Relaxed crystal structures

Sc5CO5 (C2/m), relaxed in r2SCAN:
{"group": "C2/m", "cell": {"a": 10.04, "b": 4.389, "c": 6.29, "beta": 108.81}, "sites": [["Sc", "2a", 0, 0, 0], ["Sc", "4i", 0.335, 0, 0.6665], ["Sc", "4i", 0.3456, 0, 0.1794], ["C", "2b", 0, 0.5, 0], ["O", "2d", 0, 0.5, 0.5], ["O", "4i", 0.1783, 0, 0.8515], ["O", "4i", 0.1804, 0, 0.328]]}

Sc5O6 (C2/m), relaxed in r2SCAN:
{"group": "C2/m", "cell": {"a": 9.887, "b": 4.336, "c": 6.237, "beta": 108.49}, "sites": [["Sc", "2a", 0, 0, 0], ["Sc", "4i", 0.3346, 0, 0.6584], ["Sc", "4i", 0.3456, 0, 0.1803], ["O", "2b", 0, 0.5, 0], ["O", "2d", 0, 0.5, 0.5], ["O", "4i", 0.1771, 0, 0.8509], ["O", "4i", 0.1753, 0, 0.3242]]}

Sc6C2O3 (C2/m), relaxed in r2SCAN:
{"group": "C2/m", "cell": {"a": 5.596, "b": 9.66, "c": 5.551, "beta": 109.43}, "sites": [["Sc", "4i", 0.2469, 0, 0.7658], ["Sc", "8j", 0.2451, 0.1739, 0.2435], ["O", "2a", 0, 0, 0], ["C", "4g", 0, 0.3335, 0], ["O", "4h", 0, 0.1655, 0.5]]}
